Relaxed surfaces of CdAl2O4 (R-3m)

Miller indices refer to the conventional cell with roughly a = 3.2 Å, c = 25.7 Å. A slab's termination, or an adsorbate's site, needn't be the most stable one. Unless it was free, the lattice is the bulk crystal's, which may come from another functional.

A (0001) slab (2 Al, 1 Cd and 4 O atoms), relaxed in r2SCAN:
7
Lattice="3.2522 0 0 -1.6261 2.8165 0 0 0 21.1599" pbc="T T F"
O 0 0 7.092
Al 1.626 0.939 7.592
O 1.626 0.939 9.284
Cd 0 0 10.58
O 0 1.878 11.875
Al 0 1.878 13.568
O 0 0 14.068

A (0001) slab with H added as an adsorbate (6 Al, 3 Cd, 1 H and 12 O atoms, net moment 1 μB), relaxed in r2SCAN with the first 12 atoms held:
22
Lattice="0 5.6329 0 -4.8783 2.8165 0 0 0 21.1599" pbc="T T F"
O 0 0 5.842
O -1.626 2.816 5.842
O -3.252 5.633 5.842
Al -1.626 0.939 6.342
Al -3.252 3.755 6.342
Al 0 3.755 6.342
O -1.626 0.939 8.034
O -3.252 3.755 8.034
O 0 3.755 8.034
Cd 0 0 9.33
Cd -1.626 2.816 9.33
Cd -3.252 5.633 9.33
O -0.004 1.866 10.576
O -1.618 4.703 10.576
O -3.234 1.867 10.75
Al -0.062 2.034 12.259
Al -1.794 4.667 12.259
Al -2.988 7.357 12.434
O -1.537 2.946 12.793
O -3.321 5.489 12.793
O -0.677 6.022 12.97
H -4.758 8.378 13.398

A (0001) slab with H added as an adsorbate (6 Al, 3 Cd, 1 H and 12 O atoms, net moment 1 μB), relaxed in r2SCAN with the first 12 atoms held:
22
Lattice="0 5.6329 0 -4.8783 2.8165 0 0 0 21.1599" pbc="T T F"
O 0 0 5.842
O -1.626 2.816 5.842
O -3.252 5.633 5.842
Al -1.626 0.939 6.342
Al -3.252 3.755 6.342
Al 0 3.755 6.342
O -1.626 0.939 8.034
O -3.252 3.755 8.034
O 0 3.755 8.034
Cd 0 0 9.33
Cd -1.626 2.816 9.33
Cd -3.252 5.633 9.33
O -3.252 1.877 10.608
O -1.626 4.694 10.608
O 0 1.877 10.658
Al -3.252 1.877 12.3
Al -1.626 4.695 12.3
Al 0 1.878 12.356
O -1.66 2.836 12.798
O 0 5.594 12.798
O -3.218 5.653 12.798
H -0.018 1.872 14.375

A (0001) slab with H added as an adsorbate (6 Al, 3 Cd, 1 H and 12 O atoms, net moment 0.6 μB), relaxed in r2SCAN with the first 12 atoms held:
22
Lattice="0 5.6329 0 -4.8783 2.8165 0 0 0 21.1599" pbc="T T F"
O 0 0 5.842
O -1.626 2.816 5.842
O -3.252 5.633 5.842
Al -1.626 0.939 6.342
Al -3.252 3.755 6.342
Al 0 3.755 6.342
O -1.626 0.939 8.034
O -3.252 3.755 8.034
O 0 3.755 8.034
Cd 0 0 9.33
Cd -1.626 2.816 9.33
Cd -3.252 5.633 9.33
O -1.672 4.708 10.649
O -3.263 7.464 10.649
H -1.109 1.237 10.951
O -0.26 1.727 10.965
Al -1.718 4.622 12.39
Al -3.36 7.467 12.39
Al -0.076 1.833 12.777
O -3.298 5.606 12.835
O -1.81 2.814 12.898
O -0.094 5.474 12.897

A (0001) slab (6 Al, 3 Cd and 12 O atoms), relaxed in r2SCAN with the first 12 atoms held:
21
Lattice="0 5.6329 0 -4.8783 2.8165 0 0 0 21.1599" pbc="T T F"
O 0 0 5.842
O -1.626 2.816 5.842
O -3.252 5.633 5.842
Al -1.626 0.939 6.342
Al -3.252 3.755 6.342
Al 0 3.755 6.342
O -1.626 0.939 8.034
O -3.252 3.755 8.034
O 0 3.755 8.034
Cd 0 0 9.33
Cd -1.626 2.816 9.33
Cd -3.252 5.633 9.33
O -3.252 1.877 10.625
O -4.876 4.694 10.625
O -1.625 4.692 10.625
Al -4.875 4.691 12.317
Al -1.622 4.691 12.317
Al -3.249 7.508 12.317
O -1.623 2.813 12.817
O -3.249 5.63 12.818
O -4.876 8.447 12.818
